Relaxed surfaces of NdCuO3 (Pnma)

Miller indices refer to the conventional cell with roughly a = 5.5 Å, b = 7.6 Å, c = 5.4 Å. A slab's termination, or an adsorbate's site, needn't be the most stable one. Unless it was free, the lattice is the bulk crystal's, which may come from another functional.

A (121) slab with H added as an adsorbate (12 Cu, 1 H, 12 Nd and 36 O atoms), relaxed in r2SCAN with the first 20 atoms held:
61
Lattice="7.6781 0 0 -0.0451 10.8405 0 0 0 23.3142" pbc="T T F"
O 5.74 3.034 6.653
O 1.857 5.036 6.67
O 5.886 8.454 6.71
O 1.905 10.435 6.727
O 3.914 6.58 7.133
Cu 2.042 1.191 7.595
Cu 5.867 1.445 7.574
Nd 3.885 4.121 7.566
Cu 2.032 6.614 7.586
Cu 5.762 6.873 7.622
Nd -0.005 4.084 7.668
Nd 4.012 9.451 7.714
O 3.949 1.005 7.766
O 0.082 1.679 7.756
Nd 0.152 9.319 7.804
O 0.061 6.802 7.935
O 2.225 2.759 8.593
O 5.656 5.304 8.596
O 2.224 8.152 8.569
O 6.046 10.727 8.571
O 1.685 0.113 9.389
O 5.537 2.547 9.386
O 2.129 5.555 9.411
O 5.454 8.002 9.375
O 0.015 3.995 10.061
Nd 3.647 1.435 10.326
Nd 7.561 1.415 10.254
Cu 1.929 4.036 10.397
Cu 5.766 4.037 10.404
O 0.002 9.049 10.42
Cu 1.915 9.454 10.379
Cu 5.748 9.454 10.43
O 3.817 9.869 10.449
Nd 0.188 6.633 10.457
Nd 3.951 6.645 10.563
O 3.846 4.087 10.749
O 1.724 2.525 11.392
O 5.994 5.534 11.421
O 2.172 7.992 11.431
O 6.101 0.036 11.528
O 5.907 2.772 12.137
O 1.685 5.314 12.193
O 1.611 10.789 12.244
O 5.468 8.217 12.318
O 3.818 1.283 12.91
Nd 7.567 9.389 13.009
Nd 3.618 9.587 12.956
Nd 3.862 4.011 13.125
O 3.78 6.411 13.075
O 7.619 7.009 13.053
Cu 5.801 1.275 13.193
Cu 1.834 1.492 13.241
Nd -0.011 3.993 13.202
Cu 1.848 6.864 13.229
Cu 5.676 6.627 13.262
O 7.616 1.567 13.691
O 1.919 8.506 14.076
O 2.012 3.077 14.151
O 5.796 5.012 14.155
O 5.64 10.458 14.259
H 5.708 10.713 15.184

A (121) slab with H added as an adsorbate (12 Cu, 1 H, 12 Nd and 36 O atoms), relaxed in r2SCAN with the first 20 atoms held:
61
Lattice="7.6781 0 0 -0.0451 10.8405 0 0 0 23.3142" pbc="T T F"
O 5.74 3.034 6.653
O 1.857 5.036 6.67
O 5.886 8.454 6.71
O 1.905 10.435 6.727
O 3.914 6.58 7.133
Cu 2.042 1.191 7.595
Cu 5.867 1.445 7.574
Nd 3.885 4.121 7.566
Cu 2.032 6.614 7.586
Cu 5.762 6.873 7.622
Nd -0.005 4.084 7.668
Nd 4.012 9.451 7.714
O 3.949 1.005 7.766
O 0.082 1.679 7.756
Nd 0.152 9.319 7.804
O 0.061 6.802 7.935
O 2.225 2.759 8.593
O 5.656 5.304 8.596
O 2.224 8.152 8.569
O 6.046 10.727 8.571
O 1.689 0.117 9.424
O 5.532 2.557 9.378
O 2.128 5.555 9.417
O 5.441 7.996 9.354
O 0.017 3.991 10.051
Nd 7.557 1.436 10.238
Nd 3.642 1.448 10.309
Cu 1.924 4.04 10.415
Cu 5.77 4.045 10.396
O 0.012 9.051 10.395
Cu 1.916 9.462 10.427
Cu 5.754 9.453 10.388
Nd 0.185 6.654 10.47
O 3.815 9.874 10.461
Nd 3.943 6.653 10.592
O 3.844 4.078 10.766
O 1.711 2.511 11.403
O 5.999 5.528 11.423
O 6.106 0.033 11.484
O 2.171 8.005 11.491
O 1.639 5.326 12.124
O 5.951 2.753 12.184
O 5.475 8.157 12.249
O 1.644 10.722 12.364
O 3.844 1.306 12.878
Nd 3.77 9.665 12.948
Nd 7.456 9.46 13.038
Nd 3.941 3.957 13.137
O 3.784 6.342 13.087
O 7.634 7.049 13.127
Cu 5.829 1.225 13.216
Nd 0.024 3.941 13.218
Cu 1.862 6.793 13.225
Cu 1.866 1.466 13.265
Cu 5.705 6.593 13.252
O 7.659 1.511 13.72
O 2.05 3.07 14.144
O 5.648 10.455 14.114
O 5.845 4.994 14.168
O 2.043 8.441 14.257
H 2.086 8.239 15.197

A (121) slab (12 Cu, 12 Nd and 36 O atoms), relaxed in r2SCAN with the first 20 atoms held:
60
Lattice="7.6781 0 0 -0.0451 10.8405 0 0 0 23.3142" pbc="T T F"
O 5.74 3.034 6.653
O 1.857 5.036 6.67
O 5.886 8.454 6.71
O 1.905 10.435 6.727
O 3.914 6.58 7.133
Cu 2.042 1.191 7.595
Cu 5.867 1.445 7.574
Nd 3.885 4.121 7.566
Cu 2.032 6.614 7.586
Cu 5.762 6.873 7.622
Nd -0.005 4.084 7.668
Nd 4.012 9.451 7.714
O 3.949 1.005 7.766
O 0.082 1.679 7.756
Nd 0.152 9.319 7.804
O 0.061 6.802 7.935
O 2.225 2.759 8.593
O 5.656 5.304 8.596
O 2.224 8.152 8.569
O 6.046 10.727 8.571
O 1.699 0.118 9.401
O 5.541 2.557 9.39
O 2.117 5.558 9.418
O 5.469 7.998 9.359
O 0.017 3.983 10.052
Nd 3.671 1.428 10.339
Nd 7.582 1.425 10.251
Cu 1.929 4.042 10.407
Cu 5.767 4.042 10.406
O 0.01 9.066 10.369
Cu 1.908 9.462 10.407
Cu 5.746 9.46 10.409
O 3.806 9.858 10.445
Nd 0.185 6.656 10.475
Nd 3.95 6.658 10.565
O 3.839 4.1 10.761
O 1.737 2.526 11.396
O 5.993 5.527 11.422
O 2.16 7.967 11.414
O 6.068 0.081 11.46
O 5.885 2.778 12.213
O 1.635 5.323 12.218
O 5.448 8.198 12.251
O 1.595 10.77 12.252
O 3.798 1.291 12.882
Nd 3.664 9.608 13.013
Nd 3.866 3.996 13.146
O 3.776 6.403 13.058
O 7.591 7.077 13.052
Nd 7.481 9.475 13.106
Cu 5.776 1.213 13.194
Cu 1.83 1.47 13.232
Nd 7.656 3.96 13.242
Cu 5.671 6.635 13.239
Cu 1.821 6.891 13.217
O 7.625 1.498 13.676
O 2.002 3.05 14.149
O 1.914 8.487 14.087
O 5.607 10.474 14.108
O 5.797 5.043 14.156

A (121) slab (16 Cu, 16 Nd and 48 O atoms, net moment 3 μB), relaxed in r2SCAN:
80
Lattice="7.6781 0 0 -0.0451 10.8405 0 0 0 28.2779" pbc="T T F"
O 5.862 7.1 8.745
O 5.15 8.289 8.698
O 1.862 0.414 8.914
O 5.781 2.359 9.097
O 1.953 5.938 9.105
Nd 3.646 1.572 9.914
Cu 1.945 9.679 9.906
Nd 7.652 1.198 9.96
Cu 1.89 4.379 10.008
O 7.621 9.363 10.011
Cu 5.644 9.562 9.986
Cu 5.782 3.877 10.132
O 3.82 10.048 10.112
Nd 3.958 6.644 10.206
Nd 0.174 6.974 10.218
O 3.851 4.131 10.315
O 1.501 2.745 10.72
O 6.098 5.518 11.046
O 2.192 8.126 11.037
O 6.01 0.13 11.243
O 1.515 5.347 11.627
O 5.481 8.24 11.624
O 1.57 10.807 11.7
O 6.021 2.921 11.757
O 3.743 1.442 12.257
Nd 3.654 9.705 12.535
O 3.842 6.338 12.69
Nd 7.398 9.609 12.681
Cu 1.908 1.402 12.798
Cu 5.724 1.359 12.792
Cu 5.776 6.734 12.755
Cu 1.925 6.807 12.773
O 0.014 7.215 12.767
Nd 0.145 3.94 12.924
Nd 4.059 3.965 12.874
O 0.048 1.39 13.193
O 2.159 2.953 13.816
O 5.421 10.642 13.838
O 6.043 5.18 13.904
O 2.34 8.284 13.934
O 5.383 2.486 14.344
O 2.302 0.128 14.44
O 1.68 5.59 14.374
O 5.564 7.816 14.462
O -0.003 9.38 15.085
Nd 3.664 6.805 15.404
Nd 7.578 6.829 15.354
O 0.031 3.554 15.511
Cu 1.947 4.036 15.523
Cu 5.798 3.962 15.505
Cu 1.999 9.41 15.486
Cu 5.815 9.368 15.48
Nd 0.325 1.16 15.597
O 3.881 4.431 15.588
Nd 4.069 1.065 15.743
O 3.98 9.328 16.021
O 1.702 7.848 16.521
O 6.108 10.803 16.578
O 2.242 2.529 16.654
O 6.208 5.423 16.651
O 1.714 10.639 17.035
O 5.531 2.643 17.24
O 1.625 5.252 17.232
O 6.223 8.024 17.558
O 3.872 6.639 17.963
Nd 7.549 3.796 18.06
Nd 3.765 4.125 18.072
Cu 1.941 6.893 18.146
O 3.904 0.722 18.166
Cu 2.079 1.207 18.292
O 0.102 1.406 18.267
Cu 5.834 6.391 18.269
Nd 0.071 9.571 18.318
Cu 5.779 1.091 18.372
Nd 4.077 9.197 18.364
O 5.771 4.832 19.173
O 1.942 8.41 19.18
O 5.861 10.355 19.364
O 1.862 3.67 19.533
O 2.573 2.48 19.58

A (121) slab (16 Cu, 16 Nd and 48 O atoms, net moment 4 μB), relaxed in r2SCAN:
80
Lattice="7.6781 0 0 -0.0451 10.8405 0 0 0 28.2779" pbc="T T F"
O 5.931 6.964 8.681
O 5.205 8.163 8.665
O 1.935 0.391 8.969
O 1.97 5.716 9.141
O 5.893 2.281 9.153
Cu 2.002 9.611 9.873
Nd 3.786 1.472 9.986
O 0.038 9.317 9.988
Cu 5.701 9.451 9.957
Nd 0.058 1.117 10.066
Nd 4.01 6.543 10.134
O 3.839 9.965 10.093
Cu 5.854 3.806 10.168
Cu 1.948 4.226 10.152
Nd 0.214 6.895 10.179
O 3.889 4.018 10.345
O 2.256 8.04 10.911
O 1.589 2.618 11.013
O 6.123 5.474 11.022
O 6.007 0.062 11.256
O 5.52 8.17 11.54
O 1.483 5.287 11.665
O 6.031 2.89 11.806
O 1.612 10.693 11.752
O 3.828 1.353 12.335
Nd 3.708 9.611 12.505
O 3.847 6.295 12.636
Cu 5.782 6.69 12.708
Cu 1.934 6.77 12.745
O 0.027 7.18 12.745
Nd 7.442 9.555 12.681
Cu 5.761 1.314 12.835
Cu 1.953 1.351 12.836
Nd 4.061 3.926 12.91
Nd 0.153 3.893 12.993
O 0.032 1.359 13.195
O 2.189 2.922 13.947
O 6.026 5.184 13.884
O 2.315 8.274 13.871
O 5.458 10.563 13.875
O 5.534 7.848 14.331
O 2.265 0.207 14.402
O 5.408 2.496 14.407
O 1.697 5.585 14.394
O 0.013 9.41 15.083
Nd 7.57 6.877 15.285
Nd 3.662 6.844 15.368
Cu 5.77 9.418 15.442
Cu 1.963 9.456 15.443
O 0.018 3.589 15.533
Cu 5.79 4 15.533
Nd 0.281 1.214 15.597
Cu 1.941 4.08 15.57
O 3.876 4.474 15.642
Nd 4.015 1.159 15.773
O 3.895 9.417 15.943
O 6.111 0.077 16.526
O 1.692 7.879 16.471
O 6.24 5.482 16.613
O 2.203 2.6 16.737
O 1.716 10.708 17.022
O 1.6 5.295 17.256
O 6.134 8.152 17.265
O 5.467 2.73 17.367
O 3.834 6.752 17.933
Nd 7.509 3.875 18.099
Nd 3.713 4.226 18.144
Cu 5.775 6.544 18.126
Cu 1.869 6.964 18.11
O 3.884 0.804 18.185
Nd -0.013 9.652 18.212
Cu 2.023 1.318 18.321
O 0.007 1.452 18.29
Nd 3.937 9.298 18.292
Cu 5.721 1.158 18.405
O 5.753 5.054 19.137
O 1.83 8.489 19.125
O 5.788 10.378 19.309
O 2.518 2.607 19.613
O 1.792 3.805 19.597

A (100) slab (8 Cu, 8 Nd and 24 O atoms), relaxed in r2SCAN:
40
Lattice="5.4132 0 0 0 7.6528 0 0 0 26.0436" pbc="T T F"
O 3.789 3.949 7.963
O 3.789 7.53 7.963
Nd 2.926 1.913 8.868
O 5.237 1.913 8.943
Cu 5.376 3.87 8.885
Cu 5.376 7.61 8.885
O 0.368 5.74 9.012
Nd 2.833 5.74 9.163
O 1.5 0.255 9.948
O 1.5 3.572 9.948
O 4.194 4.084 10.604
O 4.194 7.396 10.604
Nd 0.092 1.913 11.36
O 3.051 1.913 11.582
O 2.309 5.74 11.63
Cu 2.68 3.847 11.673
Cu 2.68 7.633 11.673
Nd 5.359 5.74 11.899
O 1.149 0.289 12.764
O 1.149 3.538 12.764
O 3.855 4.115 13.279
O 3.855 7.364 13.279
Nd 2.653 1.913 14.144
Cu 5.387 0.02 14.371
O 5.016 1.913 14.413
Cu 5.387 3.806 14.371
O 0.345 5.74 14.462
Nd 2.799 5.74 14.684
O 1.488 0.257 15.44
O 1.488 3.569 15.44
O 4.206 4.081 16.096
O 4.206 7.398 16.096
Nd 0.126 1.913 16.88
O 3.075 1.913 17.032
O 2.53 5.74 17.101
Cu 2.669 0.043 17.159
Cu 2.669 3.783 17.159
Nd 0.219 5.74 17.176
O 1.082 0.123 18.081
O 1.082 3.704 18.081

A (001) slab (8 Cu, 8 Nd and 24 O atoms), relaxed in r2SCAN:
40
Lattice="5.4451 0 0 0 7.6528 0 0 0 25.9866" pbc="T T F"
O 4.322 0.047 7.944
O 4.322 3.779 7.944
Cu 2.746 3.831 8.894
O 2.701 5.74 8.929
Cu 2.746 7.648 8.894
Nd 5.276 1.913 8.965
Nd 5.12 5.74 9.053
O 2.746 1.913 9.186
O 1.178 3.959 9.928
O 1.178 7.52 9.928
O 3.951 4.044 10.613
O 3.951 7.435 10.613
O 5.35 1.913 11.332
Nd 2.499 5.74 11.539
Nd 2.913 1.913 11.636
Cu 0.035 0.012 11.671
Cu 0.035 3.814 11.671
O 0.135 5.74 11.956
O 1.597 0.259 12.73
O 1.597 3.568 12.73
O 4.32 0.259 13.257
O 4.32 3.568 13.257
O 2.858 5.74 14.031
Cu 2.757 0.012 14.315
Cu 2.757 3.814 14.315
Nd 0.19 1.913 14.351
Nd 5.221 5.74 14.448
O 2.628 1.913 14.654
O 1.229 4.044 15.373
O 1.229 7.435 15.373
O 3.9 3.959 16.059
O 3.9 7.52 16.059
O 0.023 1.913 16.801
Nd 2.397 5.74 16.934
Nd 2.553 1.913 17.021
Cu 0.023 3.831 17.092
O 5.423 5.74 17.057
Cu 0.023 7.648 17.092
O 1.6 0.047 18.043
O 1.6 3.779 18.043

A (110) slab (12 Cu, 12 Nd and 36 O atoms), relaxed in r2SCAN with the first 24 atoms held:
60
Lattice="5.4132 0 0 0 9.3923 0 0 0 28.9269" pbc="T T F"
O 4.24 2.76 12.219
O 2.312 4.72 12.197
O 5.018 0.093 12.294
O 1.533 2.053 12.272
Nd 5.364 4.888 12.432
O 3.88 6.962 12.57
Cu 2.707 3.196 13.354
Cu 0 7.892 13.354
O 1.533 8.822 14.138
Nd 0.049 1.504 14.276
O 3.88 4.339 14.437
O 0.395 6.299 14.415
O 3.101 1.671 14.512
O 1.173 3.631 14.49
Nd 2.756 6.466 14.651
O 4.24 8.54 14.789
Cu 2.707 0.078 15.573
Cu 0 4.774 15.573
O 1.173 1.008 16.356
Nd 2.657 3.082 16.495
O 2.312 7.877 16.633
O 5.018 3.25 16.73
O 1.533 5.21 16.708
O 4.24 5.917 16.655
O 2.276 1.288 7.828
Nd 5.311 1.44 8.076
O 4.284 8.802 8.062
O 4.25 3.568 8.207
Cu 2.672 9.268 8.888
Cu 0.011 4.541 9.117
O 1.325 5.663 9.653
O 1.137 0.264 9.918
O 0.62 2.955 9.871
Nd 5.287 7.652 9.908
O 3.929 1.197 10.126
Nd 2.868 3.279 10.124
O 3.009 7.915 10.149
O 4.17 5.39 10.339
Cu 2.611 6.278 11.104
Cu 0.02 1.606 11.162
O 1.136 7.216 11.952
Nd 2.638 9.32 12.044
Nd 5.344 8.042 16.882
O 3.843 0.754 16.975
Cu 5.318 1.692 17.823
Cu 2.726 6.364 17.765
O 1.464 2.58 18.588
O 0.303 0.055 18.778
Nd 0.161 4.691 18.803
O 1.222 6.773 18.801
Nd 2.58 0.318 19.018
O 3.843 7.705 19.009
O 3.326 5.014 19.056
O 4.032 2.306 19.274
Cu 2.718 3.429 19.81
Cu 5.379 8.094 20.038
O 1.543 4.402 20.72
Nd 2.605 6.53 20.85
O 1.578 8.559 20.864
O 4.983 6.681 21.097
